Relaxed structures: Pnma GdScO3(100) on Pm-3m KMgF3(110)

1 cell of GdScO3(100) on 2 of KMgF3(110), with [001] along [1-10]; the film is strained by +2.5% and −0.1% in the plane and −0.7% along its normal. The learned potential PET-MAD placed the film on the substrate, for up to three pairs of terminations. DFT then relaxed up to 6 Å on each side of the interface, with the rest of the substrate held and the rest of the film rigid, and the same atoms of each slab alone.

The interface (42 F, 14 Gd, 14 K, 14 Mg, 42 O and 14 Sc atoms), relaxed in r2SCAN+rVV10:
140
Lattice="0 5.5861 0 -7.9 0 0 0 0 51.84" pbc="T T F"
F -5.925 4.186 6.62
F -1.975 4.186 6.62
K -7.899 5.454 7.621
K -3.949 5.454 7.621
F -3.95 2.564 7.804
F 0 2.564 7.804
Mg -5.924 2.843 7.914
Mg -1.974 2.843 7.914
F -5.926 1.271 9.096
F -1.976 1.271 9.096
F -5.927 4.09 9.361
F -1.977 4.09 9.361
F -3.95 0.011 10.642
F 0 0.011 10.642
Mg -5.924 5.579 10.628
Mg -1.974 5.579 10.628
K -3.95 2.759 10.67
K 0 2.759 10.67
F -5.925 1.397 12.046
F -1.975 1.397 12.046
F -5.925 4.19 12.046
F -1.975 4.19 12.046
K -3.95 0 13.442
K 0 0 13.442
Mg -5.925 2.793 13.442
F -3.95 2.793 13.442
Mg -1.975 2.793 13.442
F 0 2.793 13.442
F -5.925 1.397 14.839
F -1.975 1.397 14.839
F -5.925 4.19 14.839
F -1.975 4.19 14.839
Mg -5.925 0 16.235
F -3.95 0 16.235
Mg -1.975 0 16.235
F 0 0 16.235
K -3.95 2.793 16.235
K 0 2.793 16.235
F -5.925 1.397 17.632
F -1.975 1.397 17.632
F -5.925 4.19 17.632
F -1.975 4.19 17.632
K -3.95 0 19.029
K 0 0 19.029
Mg -5.925 2.793 19.029
F -3.95 2.793 19.029
Mg -1.975 2.793 19.029
F 0 2.793 19.029
F -5.908 1.406 20.446
F -1.992 1.407 20.446
F -5.928 4.199 20.421
F -1.972 4.199 20.421
F 0 0.049 21.792
K -3.95 2.803 21.841
K 0 2.792 21.832
Mg -5.918 5.581 21.836
F -3.95 5.558 21.849
Mg -1.982 5.581 21.836
F -6.012 4.152 23.208
F -1.889 4.152 23.208
F -5.882 1.38 23.283
F -2.019 1.38 23.283
K -0.001 0.056 24.431
F -3.951 3.029 24.552
K -3.95 0.079 24.654
Mg -5.872 2.793 24.703
Mg -2.029 2.793 24.703
F -0.001 2.569 24.774
F -6.404 4.316 25.894
F -1.498 4.318 25.894
O -5.664 1.766 26.43
O -2.237 1.767 26.431
Gd -0.001 2.75 27.218
O -3.951 4.854 27.235
Sc -5.857 0.01 27.504
Sc -2.044 0.011 27.505
O -0.001 0.578 27.732
Gd -3.951 2.686 27.735
O -6.455 3.863 28.61
O -1.446 3.866 28.609
O -5.414 1.039 29.203
O -2.492 1.044 29.202
O -3.953 3.43 29.977
Gd -7.897 5.406 29.96
Sc -5.918 2.742 30.303
Sc -1.985 2.747 30.302
Gd -3.95 0.028 30.641
O -0.002 2.037 30.565
O -6.436 4.421 31.432
O -1.465 4.433 31.426
O -5.391 1.619 32.023
O -2.513 1.651 32.029
Gd -0.004 2.823 32.808
O -3.939 4.79 32.841
Sc -5.928 5.518 33.145
Sc -1.977 5.517 33.145
O -0.017 0.654 33.449
Gd -3.949 2.626 33.479
O -6.462 3.829 34.265
O -1.441 3.793 34.259
O -5.391 1.001 34.881
O -2.512 1.033 34.876
O -3.966 3.446 35.692
Gd 0 5.415 35.662
Sc -5.926 2.722 35.995
Sc -1.975 2.721 35.994
Gd -3.955 0.03 36.331
O -7.888 1.996 36.299
O -6.463 4.445 37.111
O -1.438 4.409 37.119
O -5.391 1.619 37.725
O -2.513 1.651 37.731
Gd -0.004 2.823 38.51
O -3.939 4.79 38.543
Sc -5.928 5.518 38.847
Sc -1.977 5.517 38.847
O -0.017 0.654 39.151
Gd -3.949 2.626 39.181
O -6.462 3.829 39.967
O -1.441 3.793 39.961
O -2.519 1.04 40.533
O -5.389 1.052 40.528
Gd -0.003 5.419 41.316
O -3.953 3.417 41.456
Sc -5.95 2.693 41.683
Sc -1.954 2.688 41.684
Gd -3.956 0.083 42.019
O -0.002 1.986 42.046
O -6.423 4.473 42.684
O -1.481 4.469 42.681
O -5.389 1.528 43.355
O -2.517 1.526 43.357
O -3.952 4.963 44.244
Gd -0.003 2.607 44.324
Sc -6.044 5.308 44.434
Sc -1.859 5.307 44.43
Gd -3.952 2.83 44.557
O -0.002 0.511 44.848
O -6.069 3.478 45.264
O -1.836 3.476 45.262

The strained slab of Pnma GdScO3(100) alone (14 Gd, 42 O and 14 Sc atoms), relaxed in r2SCAN+rVV10:
70
Lattice="0 5.5861 0 -7.9 0 0 0 0 32" pbc="T T F"
O -5.78 1.926 6.683
O -2.12 1.926 6.68
O -3.951 4.918 7.131
Gd -0.001 2.592 7.388
Sc -5.806 0.109 7.525
Sc -2.097 0.111 7.526
O -0.001 0.422 7.675
Gd -3.949 2.793 7.675
O -6.434 3.908 8.616
O -1.471 3.911 8.614
O -5.451 0.984 9.272
O -2.461 0.993 9.268
Gd -7.897 5.366 9.948
O -3.954 3.43 9.965
Sc -5.905 2.748 10.297
Sc -2 2.754 10.298
O -0.003 2.049 10.471
Gd -3.951 0.022 10.669
O -6.447 4.392 11.456
O -1.455 4.404 11.451
O -5.392 1.612 12.028
O -2.514 1.643 12.033
Gd -0.005 2.816 12.813
O -3.94 4.783 12.846
Sc -5.929 5.51 13.15
Sc -1.977 5.509 13.15
O -0.018 0.647 13.454
Gd -3.949 2.619 13.484
O -6.463 3.821 14.27
O -1.441 3.785 14.264
O -5.391 0.993 14.886
O -2.513 1.025 14.881
O -3.967 3.438 15.697
Gd 0 5.408 15.667
Sc -5.927 2.714 16
Sc -1.976 2.713 15.999
Gd -3.956 0.022 16.336
O -7.889 1.988 16.303
O -6.464 4.437 17.116
O -1.439 4.401 17.124
O -5.392 1.612 17.73
O -2.514 1.643 17.736
Gd -0.005 2.816 18.515
O -3.94 4.783 18.548
Sc -5.929 5.51 18.852
Sc -1.977 5.509 18.852
O -0.018 0.647 19.156
Gd -3.949 2.619 19.186
O -6.463 3.821 19.972
O -1.441 3.785 19.966
O -5.39 1.044 20.533
O -2.52 1.032 20.538
Gd -0.004 5.411 21.322
O -3.954 3.409 21.461
Sc -5.951 2.685 21.688
Sc -1.955 2.68 21.689
Gd -3.957 0.075 22.024
O -0.003 1.978 22.051
O -6.423 4.465 22.689
O -1.482 4.461 22.686
O -5.389 1.521 23.36
O -2.517 1.519 23.362
O -3.953 4.955 24.249
Gd -0.004 2.599 24.329
Sc -6.045 5.3 24.439
Sc -1.86 5.3 24.435
Gd -3.953 2.823 24.562
O -0.002 0.503 24.853
O -6.07 3.47 25.269
O -1.837 3.469 25.267
